Crystal record: AgMg2InO4 (I-42m)

This crystal was built from AgZn2InS4 (I-42m; itself a constructed crystal) by replacing S by O, then replacing Zn by Mg.

We optimised the atoms and lattice with plane-wave r2SCAN in our DFT code, keeping the symmetry. For comparison we relaxed it with the hybrid HSE06 (VASP), PBEsol (our DFT code) and the machine-learned potential SevenNet-0+D3(BJ).

Computing times, on virtual CPUs of a shared AMD EPYC server
Method | k-points | One run
r2SCAN (our DFT code) | 7×7×7 | 44 s on 1 CPU
r2SCAN (VASP) | 7×7×7 | not given
PBEsol (our DFT code) | 7×7×7 | 33 s on 1 CPU
SCAN+rVV10 (VASP) | 7×7×7 | not given
HISS (our DFT code) | 3×3×3 | 33 s on 1 CPU
HSE06 (VASP) | 3×3×3 | not given
SevenNet-0+D3(BJ) | n/a | under 1 s on 1 CPU
One run is the wall time to compute the 8-atom cell from scratch, at fixed geometry with those k-points, plus any analysis of its bands, orbitals and charges, which differs between methods. Semilocal runs correct the energies, forces and stresses of HISS (our DFT code) and HSE06 (VASP) for a coarse k-mesh, and a single run's time leaves them out.

The HSE06 k-mesh is coarse, which can put its gap about 0.1 eV off.

The crystal is tetragonal (I-42m). Its primitive cell in extended XYZ format, in Å:
8
Lattice="0 4.8444 -3.3774 0 4.8444 3.3774 3.3774 -4.8444 0" pbc="T T T"
O 0 3.451 1.523
O 1.855 1.394 0
O 0 3.451 -1.523
O 1.523 6.238 0
Mg 1.689 2.422 1.689
Mg 1.689 2.422 -1.689
Ag 0 0 0
In 0 4.844 0

Mg has 4 O at 1.98 Å; In has 4 O at 2.06 Å; Ag has 4 O at 2.32 Å.

At 0 K, r2SCAN finds no imaginary vibration at the zone centre.

Property | r2SCAN | HSE06 | PBEsol | SevenNet-0+D3(BJ)
Band gap (eV) | 0.91 | 1.98 | 0.37 | n/a
Formation energy (eV/atom) | −1.912 | −1.810 | −1.735 | −1.791
Volume per atom (Å³) | 13.81 | 13.86 | 13.77 | 14.06
Bulk modulus (GPa) | n/a | n/a | 110 | 103
Harmonic-mean electron mass (m_e) | 0.264 | 0.302 | 0.196 | n/a
Shear modulus (GPa) | n/a | n/a | 25 | 23

In r2SCAN the gap is indirect; the valence edge is mainly O p and Ag d. The hybrid HISS in our DFT code disagrees on the band gap, giving 2.84 eV. r2SCAN+D4 in our DFT code has no result, as its dispersion term jumps near this geometry.